Relaxed point defects in Nb3Si (Pm-3n)

Each is one defect in a periodic cell, named by the atoms that it adds and removes. Nearby atoms may have rearranged, and its site needn't be the most stable one. Unless it was free, the lattice is the bulk crystal's, which may come from another functional.

One interstitial Be atom (BeNb48Si16), relaxed in LDA with the lattice free:
65
Lattice="10.0607 -0.002 -0.002 -0.0019 10.114 -0.0302 -0.0019 -0.0301 10.114" pbc="T T T"
Si 5.036 0.005 0.003
Nb 2.437 8.93 0.079
Nb 5.036 2.528 1.219
Nb 9.98 2.668 1.164
Nb 0.019 7.589 1.238
Nb 5.06 7.604 1.216
Be 1.257 0.791 1.722
Si 2.563 2.591 2.442
Nb 1.241 5.004 2.447
Si 2.665 7.361 2.363
Nb 3.66 -0.007 2.518
Nb 6.288 0.007 2.504
Nb 8.915 -0.006 2.518
Si 7.539 2.508 2.506
Nb 3.796 5.022 2.466
Nb 8.803 5.025 2.459
Nb 6.286 5.054 2.486
Si 7.492 7.607 2.452
Nb 1.255 9.313 3.284
Nb 0.076 2.404 3.697
Nb 5.009 2.516 3.746
Nb 5.049 7.604 3.75
Nb 9.839 7.335 3.789
Si 5.082 0.029 5.018
Nb 2.493 1.245 5.038
Nb 7.514 1.265 5.021
Nb 2.532 3.775 4.991
Nb 7.553 3.771 4.983
Si 0.013 4.944 5.011
Si 5.032 5.055 4.996
Nb 2.471 6.324 4.968
Nb 7.542 6.319 5.036
Nb 7.523 8.845 4.991
Si 9.908 0.118 5.264
Nb 2.732 8.806 5.26
Nb 5.03 2.538 6.261
Nb 10.036 2.564 6.287
Nb 0.04 7.629 6.273
Nb 5.03 7.56 6.276
Si 2.508 2.564 7.502
Nb 1.255 5.07 7.527
Nb 3.77 5.064 7.512
Nb 6.286 5.069 7.526
Nb 8.802 5.083 7.531
Si 7.54 7.599 7.54
Nb 1.272 0.037 7.623
Nb 3.77 0.022 7.6
Nb 6.288 -0.005 7.571
Nb 8.778 0.015 7.603
Si 7.535 2.541 7.552
Si 2.498 7.586 7.653
Nb 5.04 2.53 8.803
Nb -0.001 2.556 8.777
Nb 5.018 7.612 8.824
Nb 10.04 7.604 8.82
Si 10.011 0.039 10.035
Nb 2.593 1.317 9.957
Nb 2.512 3.82 10.041
Si 0.003 5.096 10.033
Nb 2.535 6.308 10.031
Nb 7.537 1.263 10.097
Nb 7.531 3.792 10.065
Si 5.037 5.043 10.054
Nb 7.542 6.334 10.057
Nb 7.563 8.849 10.079
